Relaxed surfaces of MgGeO3 (R3c)

Miller indices refer to the conventional cell with roughly a = 5.0 Å, c = 13.1 Å. A slab's termination, or an adsorbate's site, needn't be the most stable one. Unless it was free, the lattice is the bulk crystal's, which may come from another functional.

A (11-20) slab (10 Ge, 10 Mg and 30 O atoms), relaxed in r2SCAN:
50
Lattice="5.25 0 0 0.5053 7.2262 0 0 0 26.3023" pbc="T T F"
O 1.207 3.901 7.203
O 4.97 7.167 7.219
O 2.207 1.491 7.393
Mg 0.202 1.646 7.783
Ge 2.986 0.047 8.146
Ge 2.505 3.218 8.084
Mg 0.867 5.706 8.07
O 2.895 5.622 8.427
O 4.117 2.894 8.703
O 0.878 0.346 9.172
O 1.722 3.07 9.747
O 3.536 0.361 9.859
O 5.431 5.303 9.98
Mg 3.412 5.719 10.489
Mg 3.221 2.146 10.65
Ge 0.051 0.099 10.68
Ge 0.345 3.683 10.747
O 5.18 1.877 11.285
O 3.793 3.977 11.498
O 2.023 6.675 11.661
O 4.675 6.695 12.151
O 1.202 3.981 12.31
O 2.618 1.798 12.538
Ge 2.711 0.038 13.125
Mg 0.884 5.757 13.141
Mg 0.631 2.144 13.161
Ge 2.963 3.651 13.178
O 2.871 5.411 13.764
O 0.949 0.368 13.992
O 4.422 3.082 14.152
O 1.77 3.062 14.641
O 3.54 0.364 14.804
O 5.432 5.49 15.017
Ge 0.093 0.07 15.555
Ge 0.304 3.712 15.622
Mg 3.473 5.759 15.652
Mg 3.159 2.106 15.813
O 5.179 1.69 16.322
O 3.789 3.975 16.443
O 1.974 6.683 16.556
O 1.131 3.959 17.13
O 4.37 6.507 17.599
O 2.643 2.009 17.875
Mg 0.615 2.093 18.232
Ge 3.239 3.66 18.156
Ge 2.758 6.831 18.218
Mg 0.454 5.259 18.519
O 2.46 5.104 18.909
O 0.954 0.288 19.099
O 4.718 3.554 19.083

A (11-20) slab (16 Ge, 16 Mg and 48 O atoms), relaxed in r2SCAN with the first 26 atoms held:
80
Lattice="5.25 0 0 0.5053 7.2262 0 0 0 33.7888" pbc="T T F"
O 2.819 5.381 13.767
O 0.892 0.32 14.031
O 4.355 3.042 14.151
O 1.73 3.042 14.646
O 3.517 0.32 14.767
O 5.444 5.381 15.031
Ge 0.027 0.018 15.647
Mg 3.199 2.101 15.647
Ge 0.28 3.631 15.647
Mg 3.452 5.714 15.647
O 5.191 1.768 16.262
O 3.769 3.933 16.526
O 1.982 6.655 16.647
O 4.607 6.655 17.142
O 1.144 3.933 17.262
O 2.566 1.768 17.527
Ge 2.652 0.018 18.142
Mg 0.574 2.101 18.142
Ge 2.905 3.631 18.142
Mg 0.827 5.714 18.142
O 2.819 5.381 18.758
O 0.892 0.32 19.022
O 4.355 3.042 19.142
O 1.73 3.042 19.637
O 3.517 0.32 19.758
O 5.444 5.381 20.022
O 1.155 3.866 7.206
O 4.923 7.133 7.218
O 2.153 1.453 7.395
Mg 0.151 1.61 7.79
Ge 2.939 0.012 8.143
Ge 2.452 3.181 8.085
Mg 0.818 5.672 8.073
O 2.843 5.591 8.425
O 4.063 2.856 8.703
O 0.82 0.31 9.181
O 1.667 3.031 9.748
O 3.481 0.329 9.857
O 5.379 5.265 9.98
Mg 3.357 5.694 10.488
Mg 3.164 2.108 10.65
Ge 5.244 0.066 10.689
Ge 0.294 3.65 10.75
O 5.12 1.847 11.293
O 3.735 3.948 11.489
O 1.967 6.647 11.672
O 4.618 6.66 12.144
O 1.143 3.952 12.317
O 2.55 1.773 12.54
Ge 2.654 0.007 13.13
Mg 0.573 2.093 13.175
Ge 2.907 3.636 13.152
Mg 0.827 5.734 13.164
Mg 3.198 2.093 20.613
Ge 0.282 3.636 20.637
Mg 3.452 5.734 20.625
Ge 0.029 0.007 20.658
O 5.175 1.773 21.249
O 3.768 3.952 21.472
O 1.993 6.66 21.644
O 4.592 6.647 22.117
O 1.11 3.948 22.299
O 2.495 1.847 22.496
Ge 2.919 3.65 23.039
Ge 2.619 0.066 23.1
Mg 0.539 2.108 23.139
Mg 0.732 5.694 23.301
O 2.754 5.265 23.809
O 0.856 0.329 23.932
O 4.292 3.031 24.04
O 3.445 0.31 24.608
O 1.438 2.856 25.086
O 5.468 5.591 25.364
Ge 0.314 0.012 25.646
Ge 5.077 3.181 25.704
Mg 3.443 5.672 25.715
Mg 2.776 1.61 25.999
O 4.778 1.453 26.394
O 3.78 3.866 26.583
O 2.298 7.133 26.571
